Relaxed structures: I4/mmm In(101) on Fm-3m CdF2(111)

4 cells of In(101) on 3 of CdF2(111), with [1-1-1] along [1-21]; the film is strained by −0.4% and −1.0% in the plane and +1.4% along its normal. The learned potential PET-MAD placed the film on the substrate, for up to three pairs of terminations. DFT then relaxed up to 6 Å on each side of the interface, with the rest of the substrate held and the rest of the film rigid, and the same atoms of each slab alone.

The interface (Cd18F36In20), relaxed in r2SCAN+rVV10:
74
Lattice="0 6.5872 0 -5.7047 -3.2936 0 0 0 44.8" pbc="T T F"
F -5.703 -3.29 7.103
F -3.802 0.004 7.103
F -1.9 3.297 7.103
Cd -3.8 -2.193 7.881
Cd -5.701 1.1 7.881
Cd -1.898 1.1 7.881
F -5.703 -1.096 8.677
F -1.899 -1.096 8.677
F -3.801 2.197 8.677
F -3.802 -2.195 10.221
F -5.704 1.099 10.221
F -1.901 1.099 10.221
Cd -5.704 -1.098 10.983
Cd -1.901 -1.098 10.983
Cd -3.803 2.196 10.983
F -3.804 0 11.766
F 0 0 11.766
F -1.902 3.293 11.766
F -1.902 -1.098 13.305
F -3.803 2.196 13.305
F 0 2.196 13.305
Cd -3.803 0 14.081
Cd 0 0 14.081
Cd -1.902 3.294 14.081
F -3.803 -2.196 14.858
F -1.902 1.098 14.858
F 0 4.391 14.858
F -3.803 0 16.41
F 0 0 16.41
F -1.902 3.294 16.41
Cd -3.803 -2.196 17.187
Cd -1.902 1.098 17.187
Cd 0 4.391 17.187
F -1.902 -1.098 17.963
F -3.803 2.196 17.963
F 0 2.196 17.963
F -3.808 -2.193 19.529
F -5.7 1.1 19.527
F -1.901 1.092 19.526
Cd -3.794 2.202 20.283
Cd -0.009 2.2 20.283
Cd -1.901 5.477 20.282
F -3.801 0.002 21.078
F -0.004 -0.002 21.08
F -1.899 3.292 21.091
F -3.779 2.219 22.643
F -0.019 2.208 22.64
F -1.907 5.453 22.642
Cd -3.8 0.004 23.357
Cd -0.004 -0.003 23.363
Cd -1.896 3.289 23.454
F -1.901 1.03 24.237
F -5.64 1.127 24.241
F -3.867 -2.159 24.258
In -4.566 -1.757 26.641
In -1.844 0.083 26.673
In -4.831 1.543 26.655
In -1.84 3.223 26.878
In -3.708 -0.024 29.526
In -0.837 1.589 29.515
In -3.721 3.261 29.524
In -0.852 4.913 29.505
In -5.655 -0.142 32.237
In -2.803 1.505 32.237
In -5.655 3.151 32.237
In -2.803 4.798 32.237
In -4.714 -1.778 34.909
In -1.862 -0.131 34.909
In -4.714 1.515 34.909
In -1.862 3.162 34.909
In -3.771 -0.112 37.636
In -0.919 1.535 37.636
In -3.771 3.181 37.636
In -0.919 4.828 37.636

The strained slab of I4/mmm In(101) alone (In20), relaxed in r2SCAN+rVV10:
20
Lattice="0 6.5872 0 -5.7047 -3.2936 0 0 0 24" pbc="T T F"
In -4.579 -1.701 6.557
In -1.727 -0.054 6.557
In -4.579 1.593 6.557
In -1.727 3.24 6.557
In -3.639 -0.052 9.281
In -0.786 1.595 9.281
In -3.639 3.242 9.281
In -0.786 4.889 9.281
In -5.55 -0.036 11.98
In -2.697 1.611 11.98
In -5.55 3.258 11.98
In -2.697 4.904 11.98
In -4.609 -1.672 14.653
In -1.757 -0.025 14.653
In -4.609 1.622 14.653
In -1.757 3.268 14.653
In -3.666 -0.006 17.379
In -0.814 1.641 17.379
In -3.666 3.288 17.379
In -0.814 4.934 17.379
